Relaxed structures from a DFT study of Y on In's site at the inversion domain boundary of the type IDB* on (10-10) in InN (P63mc)

They can include metastable forms and reference structures, such as a clean host or a free molecule. Learned potentials proposed many of the starting structures, and made any amorphous part.

A guest at one site (In143N144Y), relaxed in r2SCAN:
288
Lattice="10.6427 0 0 0 11.4441 0 0 0 36.9844" pbc="T T T"
N 7.096 3.563 0.942
In 0.001 0.01 0.961
In 3.547 0.01 0.961
In 7.095 0.009 0.958
N 0.002 3.562 0.955
N 3.546 3.562 0.955
In 0 5.732 0.959
In 3.548 5.732 0.959
In 7.096 5.733 0.954
N 0.001 9.284 0.96
N 3.547 9.284 0.96
N 7.095 9.283 0.958
N 1.774 0.702 1.984
N 5.322 0.698 1.982
N 8.869 0.698 1.982
In 1.774 2.872 1.981
In 5.326 2.869 1.965
In 8.865 2.869 1.965
N 1.774 6.421 1.983
N 5.323 6.425 1.978
N 8.868 6.425 1.978
In 1.774 8.592 1.983
In 5.322 8.594 1.981
In 8.869 8.594 1.981
In 1.774 0.017 4.035
In 5.324 0.012 4.034
In 8.867 0.012 4.034
N 1.774 3.557 4.034
N 5.334 3.564 4.005
N 8.857 3.564 4.005
In 1.774 5.73 4.033
In 5.325 5.733 4.026
In 8.866 5.733 4.026
N 1.774 9.29 4.03
N 5.325 9.286 4.031
N 8.866 9.286 4.031
In 3.571 2.866 5.029
In 7.095 2.873 5.043
In 10.62 2.866 5.029
N 3.55 6.431 5.043
N 10.641 6.431 5.043
In 0 8.596 5.044
In 3.548 8.596 5.044
In 7.095 8.587 5.05
N 3.55 0.694 5.062
N 7.095 0.704 5.058
N 10.641 0.694 5.062
N 7.095 6.419 5.057
In 0.006 0.001 7.122
In 3.542 0 7.122
In 7.095 0.014 7.113
N 3.623 3.584 7.054
N 7.095 3.572 7.094
N 10.567 3.585 7.054
In 3.583 5.742 7.091
In 7.095 5.735 7.116
In 10.608 5.742 7.091
N 0.008 9.276 7.104
N 3.54 9.276 7.104
N 7.095 9.295 7.097
N 1.774 0.693 8.114
N 5.32 0.678 8.112
N 8.87 0.678 8.112
In 5.341 2.889 8.098
In 8.849 2.889 8.098
Y 1.774 2.97 8.133
N 1.774 6.329 8.115
N 5.331 6.423 8.113
N 8.86 6.423 8.113
In 1.774 8.573 8.102
In 5.325 8.624 8.107
In 8.865 8.625 8.107
In 1.774 0.687 10.284
In 5.321 0.667 10.274
In 8.869 0.667 10.273
N 5.317 2.874 10.268
N 8.873 2.874 10.268
In 1.774 6.37 10.288
In 5.322 6.395 10.274
In 8.868 6.395 10.274
N 1.774 8.573 10.262
N 5.321 8.603 10.268
N 8.869 8.603 10.268
N 1.774 2.895 10.365
In 3.564 3.549 11.31
In 7.095 3.549 11.259
In 10.627 3.549 11.31
N 3.557 5.716 11.286
N 7.095 5.716 11.274
N 10.633 5.716 11.286
In 0.005 9.27 11.255
In 3.543 9.27 11.255
In 7.095 9.275 11.262
N 0.002 11.437 11.275
N 3.545 11.437 11.275
N 7.095 11.44 11.277
In 3.548 0.693 13.329
In 7.095 0.699 13.327
In 10.642 0.693 13.329
N 7.095 2.867 13.32
In 3.55 6.424 13.333
In 7.095 6.418 13.325
In 10.64 6.424 13.333
N 0.001 8.591 13.315
N 3.547 8.591 13.315
N 7.095 8.586 13.317
N 3.559 2.859 13.356
N 10.631 2.859 13.356
N 1.774 0.002 14.345
N 5.323 0.001 14.345
N 8.867 0.001 14.345
N 1.774 5.724 14.344
N 5.324 5.727 14.348
N 8.866 5.727 14.348
In 1.774 9.276 14.341
In 5.322 9.275 14.339
In 8.868 9.275 14.339
In 1.774 3.551 14.351
In 5.331 3.555 14.358
In 8.859 3.555 14.358
In 1.774 0.694 16.394
In 5.322 0.693 16.394
In 8.868 0.693 16.394
N 1.774 2.864 16.401
N 5.325 2.863 16.404
N 8.865 2.863 16.404
In 1.774 6.415 16.394
In 5.322 6.418 16.396
In 8.867 6.418 16.396
N 1.774 8.586 16.39
N 5.321 8.587 16.39
N 8.869 8.587 16.39
N 0 0.003 17.415
N 3.547 0.003 17.415
N 7.095 0.002 17.417
In -0.001 3.554 17.419
In 3.548 3.554 17.419
In 7.095 3.555 17.427
N -0.001 5.725 17.416
N 3.548 5.725 17.416
N 7.095 5.726 17.419
In 0 9.277 17.413
In 3.547 9.277 17.413
In 7.095 9.277 17.414
In 0 0.693 19.463
In 3.548 0.693 19.463
In 7.095 0.693 19.465
N 0 2.864 19.466
N 3.548 2.864 19.466
N 7.095 2.863 19.472
In 0 6.416 19.464
In 3.547 6.416 19.464
In 7.095 6.417 19.466
N 0 8.586 19.461
N 3.547 8.586 19.461
N 7.095 8.587 19.462
N 1.774 0.003 20.486
N 5.321 0.003 20.486
N 8.869 0.003 20.486
In 1.774 3.555 20.486
In 5.32 3.555 20.489
In 8.87 3.555 20.489
N 1.774 5.725 20.486
N 5.321 5.726 20.487
N 8.869 5.726 20.487
In 1.774 9.277 20.483
In 5.321 9.277 20.484
In 8.869 9.277 20.484
In 1.774 0.692 22.535
In 5.321 0.692 22.536
In 8.869 0.692 22.536
N 1.774 2.863 22.534
N 5.321 2.863 22.536
N 8.869 2.863 22.536
In 1.774 6.415 22.535
In 5.321 6.415 22.536
In 8.869 6.415 22.536
N 1.774 8.586 22.532
N 5.321 8.586 22.533
N 8.869 8.586 22.533
In 0 3.559 23.55
In 3.547 3.559 23.55
In 7.095 3.559 23.55
In 0 9.281 23.548
In 3.547 9.281 23.548
In 7.095 9.281 23.548
N 0 0.004 23.556
N 3.547 0.004 23.556
N 7.095 0.004 23.556
N 0 5.726 23.556
N 3.547 5.726 23.556
N 7.095 5.726 23.556
In 0 0.69 25.612
In 3.548 0.69 25.612
In 7.095 0.69 25.612
N 0 2.855 25.598
N 3.548 2.855 25.598
N 7.095 2.855 25.598
In 0 6.413 25.612
In 3.548 6.413 25.612
In 7.095 6.413 25.612
N 0 8.577 25.597
N 3.548 8.577 25.597
N 7.095 8.577 25.597
N 1.774 0.015 26.602
N 5.321 0.015 26.602
N 8.869 0.015 26.602
In 1.774 3.531 26.596
In 5.321 3.531 26.597
In 8.869 3.531 26.597
N 1.774 5.737 26.601
N 5.321 5.737 26.601
N 8.869 5.737 26.602
In 1.774 9.252 26.596
In 5.321 9.253 26.596
In 8.869 9.253 26.596
In 1.774 0.034 28.762
In 5.322 0.034 28.762
In 8.869 0.034 28.762
N 1.774 3.549 28.756
N 5.322 3.549 28.757
N 8.869 3.549 28.757
In 1.774 5.756 28.762
In 5.322 5.756 28.762
In 8.869 5.756 28.762
N 1.774 9.271 28.757
N 5.322 9.271 28.757
N 8.869 9.271 28.757
In 0 2.874 29.745
In 3.548 2.874 29.745
In 7.095 2.874 29.746
In 0 8.596 29.747
In 3.548 8.596 29.747
In 7.095 8.596 29.747
N 0 0.709 29.761
N 3.548 0.709 29.761
N 7.095 0.709 29.761
N 0 6.432 29.761
N 3.548 6.432 29.761
N 7.095 6.431 29.761
In 0.001 0.005 31.81
In 3.548 0.005 31.81
In 7.095 0.005 31.81
N 0.001 3.561 31.801
N 3.547 3.561 31.801
N 7.095 3.56 31.802
In 0.001 5.728 31.809
In 3.548 5.728 31.809
In 7.095 5.728 31.81
N 0.001 9.282 31.803
N 3.548 9.282 31.803
N 7.095 9.282 31.803
N 1.774 0.701 32.826
N 5.321 0.701 32.825
N 8.87 0.701 32.825
In 1.774 2.872 32.821
In 5.321 2.872 32.82
In 8.87 2.872 32.82
N 1.774 6.423 32.825
N 5.321 6.423 32.824
N 8.87 6.423 32.824
In 1.774 8.594 32.824
In 5.321 8.594 32.823
In 8.87 8.594 32.823
In 1.774 0.009 34.874
In 5.321 0.009 34.874
In 8.87 0.009 34.874
N 1.774 3.562 34.87
N 5.319 3.561 34.868
N 8.872 3.561 34.868
In 1.774 5.732 34.874
In 5.321 5.731 34.872
In 8.87 5.731 34.872
N 1.774 9.283 34.873
N 5.321 9.283 34.873
N 8.87 9.283 34.873
N 0.001 0.7 35.897
N 3.548 0.7 35.897
N 7.096 0.7 35.894
In 0.002 2.871 35.893
In 3.547 2.871 35.893
In 7.096 2.87 35.884
N 0.001 6.423 35.895
N 3.548 6.423 35.895
N 7.096 6.424 35.891
In 0.001 8.593 35.896
In 3.548 8.593 35.896
In 7.096 8.593 35.894

A guest at one site (In143N144Y), relaxed in r2SCAN:
288
Lattice="10.6427 0 0 0 11.4441 0 0 0 36.9844" pbc="T T T"
In 3.556 0.007 0.947
In 7.087 0.007 0.947
In 0 0.011 0.952
N 0 3.56 0.959
N 3.551 3.562 0.955
N 7.092 3.562 0.955
In 0 5.731 0.96
In 3.549 5.732 0.959
In 7.094 5.732 0.959
N 0 9.284 0.958
N 3.55 9.281 0.957
N 7.093 9.281 0.957
N 1.783 0.7 1.957
N 5.321 0.699 1.984
N 8.859 0.7 1.957
In 1.777 2.869 1.975
In 5.321 2.87 1.983
In 8.865 2.869 1.975
N 1.775 6.422 1.982
N 5.321 6.42 1.987
N 8.868 6.422 1.982
In 1.774 8.592 1.978
In 5.321 8.59 1.983
In 8.868 8.592 1.978
In 1.78 0.012 4
In 5.321 0.011 4.036
In 8.863 0.012 4
N 1.785 3.565 4.023
N 5.321 3.557 4.034
N 8.857 3.565 4.023
In 1.781 5.731 4.031
In 5.321 5.73 4.037
In 8.861 5.731 4.031
N 1.772 9.28 4.03
N 5.321 9.284 4.031
N 8.871 9.279 4.03
N 0 0.72 4.97
In 0 2.879 5.018
In 0 8.56 5.043
In 3.548 8.591 5.049
In 7.095 8.591 5.049
N 3.543 0.69 5.06
N 7.099 0.69 5.06
In 3.547 2.86 5.052
In 7.095 2.86 5.052
N 0 6.394 5.058
N 3.549 6.423 5.06
N 7.094 6.423 5.06
Y 0 0.036 7.11
In 3.561 0.01 7.127
In 7.081 0.01 7.127
N 0 3.525 7.101
N 3.556 3.57 7.099
N 7.087 3.57 7.099
In 0 5.707 7.117
In 3.554 5.732 7.115
In 7.088 5.732 7.115
N 0 9.234 7.099
N 3.544 9.285 7.102
N 7.098 9.285 7.102
N 5.321 0.684 8.119
In 1.796 2.909 8.127
In 5.321 2.889 8.109
In 8.847 2.909 8.127
N 1.774 6.374 8.118
N 5.321 6.411 8.113
N 8.868 6.374 8.118
In 1.776 8.58 8.101
In 5.321 8.616 8.104
In 8.867 8.58 8.101
N 1.832 0.706 8.157
N 8.81 0.706 8.157
In 1.795 0.692 10.302
In 5.321 0.668 10.28
In 8.847 0.692 10.303
N 1.774 2.9 10.288
N 5.321 2.875 10.271
N 8.868 2.9 10.288
In 1.775 6.381 10.281
In 5.321 6.397 10.275
In 8.868 6.382 10.281
N 1.774 8.589 10.265
N 5.321 8.604 10.266
N 8.868 8.59 10.265
N 0 0.002 11.271
In 0 3.562 11.277
In 3.555 3.558 11.272
In 7.087 3.558 11.273
N 0 5.724 11.285
N 3.553 5.721 11.282
N 7.09 5.721 11.282
In 0 9.277 11.251
In 3.545 9.272 11.26
In 7.097 9.272 11.26
N 3.557 11.436 11.297
N 7.085 11.436 11.297
In 0 0.697 13.327
In 3.552 0.699 13.34
In 7.091 0.699 13.34
N 0 2.864 13.328
N 3.55 2.867 13.327
N 7.093 2.867 13.327
In 0 6.429 13.331
In 3.549 6.424 13.331
In 7.094 6.423 13.331
N 0 8.596 13.313
N 3.548 8.59 13.318
N 7.095 8.59 13.318
N 1.773 0.005 14.347
N 8.87 0.005 14.347
In 1.774 3.556 14.345
In 5.321 3.557 14.349
In 8.869 3.556 14.345
N 1.774 5.727 14.344
N 5.321 5.727 14.348
N 8.869 5.727 14.344
In 1.774 9.279 14.339
In 5.321 9.277 14.341
In 8.869 9.279 14.339
N 5.321 0.002 14.357
In 1.773 0.696 16.395
In 5.322 0.696 16.402
In 8.87 0.696 16.395
N 1.774 2.866 16.394
N 5.322 2.866 16.397
N 8.869 2.866 16.394
In 1.774 6.418 16.393
In 5.322 6.418 16.396
In 8.869 6.418 16.393
N 1.774 8.588 16.389
N 5.322 8.588 16.392
N 8.869 8.588 16.389
N 0 0.004 17.416
N 3.546 0.004 17.418
N 7.097 0.004 17.418
In 0 3.556 17.415
In 3.547 3.556 17.417
In 7.096 3.556 17.417
N 0 5.727 17.415
N 3.547 5.727 17.416
N 7.096 5.727 17.416
In 0 9.278 17.413
In 3.547 9.278 17.413
In 7.096 9.278 17.413
In 0 0.695 19.464
In 3.547 0.694 19.465
In 7.096 0.695 19.465
N 0 2.865 19.463
N 3.548 2.865 19.464
N 7.096 2.865 19.464
In 0 6.417 19.463
In 3.548 6.417 19.464
In 7.096 6.417 19.464
N 0 8.587 19.461
N 3.548 8.587 19.462
N 7.096 8.587 19.462
N 1.773 0.004 20.486
N 5.322 0.004 20.486
N 8.87 0.004 20.486
In 1.774 3.556 20.485
In 5.322 3.556 20.485
In 8.87 3.556 20.485
N 1.774 5.726 20.485
N 5.322 5.726 20.485
N 8.869 5.726 20.485
In 1.774 9.278 20.483
In 5.322 9.278 20.483
In 8.869 9.278 20.483
In 1.774 0.693 22.535
In 5.322 0.693 22.535
In 8.869 0.693 22.535
N 1.774 2.864 22.533
N 5.322 2.864 22.533
N 8.869 2.864 22.533
In 1.774 6.415 22.535
In 5.322 6.415 22.535
In 8.869 6.415 22.535
N 1.774 8.586 22.532
N 5.322 8.586 22.532
N 8.869 8.586 22.532
In 0 3.56 23.548
In 3.548 3.56 23.548
In 7.095 3.56 23.548
In 0 9.281 23.547
In 3.548 9.282 23.547
In 7.095 9.282 23.547
N 0 0.004 23.555
N 3.548 0.004 23.555
N 7.095 0.004 23.555
N 0 5.727 23.555
N 3.548 5.727 23.555
N 7.095 5.727 23.555
In 0 0.691 25.611
In 3.548 0.691 25.611
In 7.095 0.691 25.611
N 0 2.856 25.597
N 3.548 2.856 25.597
N 7.095 2.856 25.597
In 0 6.413 25.611
In 3.548 6.413 25.611
In 7.095 6.413 25.611
N 0 8.577 25.596
N 3.548 8.578 25.596
N 7.095 8.578 25.596
N 1.774 0.015 26.6
N 5.322 0.015 26.6
N 8.869 0.015 26.6
In 1.774 3.531 26.596
In 5.322 3.531 26.596
In 8.869 3.531 26.596
N 1.774 5.738 26.601
N 5.322 5.738 26.601
N 8.869 5.738 26.601
In 1.774 9.253 26.595
In 5.322 9.253 26.595
In 8.869 9.253 26.595
In 1.774 0.035 28.76
In 5.322 0.035 28.76
In 8.869 0.035 28.76
N 1.774 3.55 28.756
N 5.322 3.55 28.756
N 8.869 3.55 28.756
In 1.774 5.757 28.761
In 5.322 5.757 28.761
In 8.869 5.757 28.761
N 1.774 9.272 28.755
N 5.322 9.272 28.755
N 8.869 9.272 28.755
In 0 2.875 29.746
In 3.547 2.875 29.745
In 7.096 2.875 29.745
In 0 8.597 29.745
In 3.548 8.597 29.745
In 7.095 8.597 29.745
N 0 0.71 29.759
N 3.547 0.71 29.758
N 7.096 0.71 29.758
N 0 6.432 29.761
N 3.548 6.432 29.76
N 7.095 6.432 29.76
In 0 0.006 31.808
In 3.547 0.006 31.806
In 7.096 0.006 31.806
N 0 3.561 31.802
N 3.547 3.561 31.801
N 7.096 3.561 31.801
In 0 5.728 31.81
In 3.547 5.728 31.809
In 7.096 5.728 31.809
N 0 9.283 31.802
N 3.547 9.283 31.801
N 7.096 9.283 31.801
N 1.774 0.702 32.822
N 5.321 0.702 32.818
N 8.869 0.702 32.822
In 1.774 2.872 32.822
In 5.321 2.873 32.82
In 8.869 2.872 32.822
N 1.774 6.423 32.826
N 5.321 6.423 32.824
N 8.869 6.423 32.826
In 1.774 8.594 32.822
In 5.321 8.594 32.82
In 8.869 8.594 32.822
In 1.774 0.009 34.87
In 5.321 0.008 34.864
In 8.868 0.009 34.87
N 1.774 3.561 34.872
N 5.321 3.562 34.869
N 8.869 3.561 34.872
In 1.774 5.731 34.874
In 5.321 5.731 34.872
In 8.869 5.731 34.874
N 1.774 9.283 34.872
N 5.321 9.282 34.87
N 8.869 9.283 34.872
N 0 0.701 35.889
N 3.551 0.701 35.886
N 7.092 0.701 35.886
In 0 2.871 35.893
In 3.549 2.871 35.892
In 7.094 2.871 35.892
N 0 6.422 35.897
N 3.548 6.422 35.895
N 7.095 6.422 35.895
In 0 8.593 35.894
In 3.548 8.592 35.893
In 7.094 8.592 35.893

A guest at one site (In143N144Y), relaxed in r2SCAN:
288
Lattice="10.6427 0 0 0 11.4441 0 0 0 36.9844" pbc="T T T"
N 3.559 3.565 0.936
N 7.083 3.565 0.936
In -0.001 0.018 0.962
In 3.549 0.013 0.96
In 7.093 0.013 0.96
N -0.001 3.558 0.96
In -0.001 5.731 0.959
In 3.55 5.735 0.953
In 7.091 5.735 0.953
N -0.001 9.291 0.959
N 3.55 9.287 0.958
N 7.092 9.287 0.958
N 1.775 0.7 1.988
N 5.321 0.705 1.986
N 8.866 0.7 1.988
In 1.795 2.875 1.962
In 5.321 2.876 1.977
In 8.847 2.875 1.963
N 1.775 6.43 1.971
N 5.321 6.424 1.985
N 8.866 6.43 1.971
In 1.774 8.597 1.976
In 5.321 8.595 1.984
In 8.868 8.597 1.976
In 5.321 0.015 4.036
N 1.834 3.586 3.992
N 5.321 3.566 4.028
N 8.807 3.586 3.992
In 1.798 5.749 4.02
In 5.321 5.735 4.035
In 8.843 5.749 4.02
N 1.773 9.262 4.034
N 5.321 9.289 4.033
N 8.868 9.262 4.034
In 1.773 11.433 4.037
In 8.869 11.433 4.037
In 3.562 2.869 5.045
In 7.079 2.869 5.045
N -0.001 0.659 5.063
N 3.544 0.698 5.06
N 7.097 0.698 5.06
Y -0.001 2.905 5.064
N -0.001 6.381 5.064
N 3.556 6.43 5.066
N 7.085 6.43 5.066
In -0.001 8.567 5.056
In 3.553 8.594 5.058
In 7.089 8.594 5.058
In 3.546 0.021 7.121
In 7.096 0.021 7.121
N 3.543 3.567 7.105
N 7.098 3.567 7.105
In 3.548 5.735 7.118
In 7.094 5.735 7.118
N 0 9.272 7.108
N 3.549 9.3 7.107
N 7.093 9.3 7.107
In 0 11.437 7.124
N -0.001 3.596 7.2
In -0.001 5.752 7.155
N 1.77 0.689 8.117
N 5.321 0.693 8.113
N 8.871 0.689 8.118
In 1.781 2.903 8.146
In 5.321 2.899 8.108
In 8.86 2.903 8.146
N 1.786 6.42 8.12
N 5.321 6.41 8.112
N 8.856 6.42 8.12
In 1.78 8.621 8.113
In 5.321 8.618 8.108
In 8.861 8.622 8.113
In 1.774 0.659 10.28
In 5.321 0.67 10.274
In 8.867 0.659 10.281
N 1.78 2.864 10.298
N 5.321 2.878 10.271
N 8.861 2.864 10.298
In 1.776 6.394 10.28
In 5.321 6.389 10.273
In 8.865 6.394 10.28
N 1.775 8.601 10.275
N 5.321 8.595 10.269
N 8.867 8.601 10.275
In -0.001 3.549 11.267
In 3.553 3.55 11.274
In 7.089 3.55 11.274
N -0.001 5.715 11.275
N 3.549 5.715 11.279
N 7.092 5.715 11.279
In 0 9.27 11.266
In 3.55 9.271 11.265
In 7.091 9.271 11.265
N -0.001 11.434 11.281
N 3.551 11.435 11.279
N 7.091 11.435 11.279
In 0 0.697 13.328
In 3.548 0.695 13.328
In 7.094 0.695 13.328
N 0 2.864 13.324
N 3.55 2.862 13.328
N 7.092 2.862 13.328
In 0 6.416 13.327
In 3.548 6.418 13.328
In 7.094 6.418 13.328
N 0 8.583 13.321
N 3.548 8.585 13.321
N 7.094 8.585 13.321
N 1.774 0 14.343
N 5.321 0 14.345
N 8.868 0 14.343
In 1.774 3.551 14.343
In 5.321 3.552 14.349
In 8.868 3.551 14.343
N 1.774 5.722 14.343
N 5.321 5.723 14.345
N 8.868 5.722 14.343
In 1.773 9.273 14.341
In 5.321 9.273 14.343
In 8.868 9.273 14.341
In 1.774 0.692 16.392
In 5.321 0.692 16.393
In 8.868 0.692 16.392
N 1.774 2.862 16.392
N 5.321 2.862 16.396
N 8.868 2.862 16.392
In 1.773 6.414 16.391
In 5.321 6.415 16.394
In 8.869 6.414 16.391
N 1.774 8.584 16.39
N 5.321 8.584 16.392
N 8.869 8.584 16.39
N 0 0.001 17.413
N 3.547 0.001 17.414
N 7.095 0.001 17.414
In 0 3.553 17.414
In 3.546 3.553 17.415
In 7.096 3.553 17.415
N 0 5.723 17.413
N 3.547 5.723 17.414
N 7.095 5.723 17.414
In 0 9.275 17.412
In 3.547 9.275 17.413
In 7.095 9.275 17.413
In 0 0.692 19.461
In 3.547 0.692 19.462
In 7.095 0.692 19.462
N 0 2.862 19.461
N 3.547 2.862 19.463
N 7.095 2.862 19.463
In 0 6.414 19.461
In 3.547 6.414 19.462
In 7.095 6.414 19.462
N 0 8.584 19.46
N 3.547 8.584 19.461
N 7.095 8.584 19.461
N 1.773 0.002 20.484
N 5.321 0.002 20.484
N 8.869 0.002 20.484
In 1.773 3.554 20.483
In 5.321 3.554 20.483
In 8.869 3.554 20.483
N 1.773 5.724 20.483
N 5.321 5.724 20.483
N 8.869 5.724 20.483
In 1.773 9.276 20.482
In 5.321 9.276 20.482
In 8.869 9.276 20.482
In 1.773 0.691 22.533
In 5.321 0.692 22.533
In 8.869 0.692 22.533
N 1.773 2.862 22.531
N 5.321 2.862 22.531
N 8.869 2.862 22.531
In 1.773 6.414 22.533
In 5.321 6.414 22.533
In 8.869 6.414 22.533
N 1.773 8.585 22.531
N 5.321 8.585 22.531
N 8.869 8.585 22.531
In 0 3.558 23.546
In 3.547 3.558 23.546
In 7.095 3.558 23.546
In 0 9.28 23.546
In 3.547 9.28 23.546
In 7.095 9.28 23.546
N 0 0.003 23.553
N 3.547 0.003 23.553
N 7.095 0.003 23.553
N 0 5.725 23.553
N 3.547 5.725 23.553
N 7.095 5.725 23.553
In 0 0.69 25.609
In 3.547 0.69 25.609
In 7.095 0.69 25.609
N 0 2.855 25.594
N 3.547 2.855 25.594
N 7.095 2.855 25.594
In 0 6.413 25.609
In 3.547 6.413 25.609
In 7.095 6.413 25.609
N 0 8.577 25.595
N 3.547 8.577 25.595
N 7.095 8.577 25.595
N 1.773 0.015 26.599
N 5.321 0.015 26.599
N 8.869 0.015 26.599
In 1.773 3.531 26.593
In 5.321 3.531 26.593
In 8.869 3.531 26.593
N 1.773 5.737 26.598
N 5.321 5.737 26.598
N 8.869 5.737 26.598
In 1.773 9.252 26.594
In 5.321 9.253 26.594
In 8.869 9.252 26.594
In 1.773 0.034 28.759
In 5.321 0.034 28.76
In 8.869 0.034 28.759
N 5.321 3.55 28.753
N 8.869 3.55 28.752
N 1.773 3.55 28.752
In 1.773 5.757 28.758
In 5.321 5.757 28.759
In 8.869 5.757 28.758
N 1.773 9.272 28.754
N 5.321 9.272 28.755
N 8.869 9.272 28.754
In 0 2.875 29.743
In 3.546 2.875 29.741
In 7.096 2.875 29.741
In 0 8.597 29.745
In 3.547 8.597 29.744
In 7.095 8.597 29.744
N 0 0.71 29.759
N 3.547 0.71 29.758
N 7.095 0.71 29.758
N 0 6.432 29.758
N 3.547 6.432 29.757
N 7.095 6.432 29.757
In 0 0.007 31.808
In 3.546 0.007 31.808
In 7.095 0.007 31.808
N -0.001 3.562 31.798
N 3.545 3.562 31.796
N 7.097 3.562 31.796
In 0 5.729 31.807
In 3.546 5.729 31.806
In 7.095 5.729 31.806
N 0 9.284 31.801
N 3.546 9.284 31.8
N 7.095 9.284 31.8
N 1.773 0.702 32.824
N 5.321 0.702 32.822
N 8.869 0.702 32.824
In 1.772 2.874 32.819
In 5.321 2.873 32.811
In 8.869 2.874 32.819
N 1.773 6.425 32.823
N 5.321 6.426 32.819
N 8.869 6.425 32.823
In 1.773 8.596 32.822
In 5.321 8.596 32.82
In 8.869 8.596 32.822
In 1.773 0.011 34.873
In 5.321 0.01 34.871
In 8.869 0.011 34.873
N 1.772 3.564 34.868
N 5.321 3.565 34.856
N 8.869 3.564 34.868
In 1.773 5.734 34.872
In 5.321 5.734 34.867
In 8.868 5.734 34.872
N 1.773 9.285 34.872
N 5.321 9.285 34.869
N 8.869 9.285 34.872
N -0.001 0.704 35.896
N 3.548 0.701 35.894
N 7.094 0.701 35.894
In -0.001 2.874 35.893
In 3.551 2.872 35.879
In 7.09 2.872 35.879
N -0.001 6.424 35.895
N 3.549 6.426 35.891
N 7.093 6.427 35.891
In -0.001 8.595 35.896
In 3.548 8.597 35.894
In 7.094 8.597 35.894
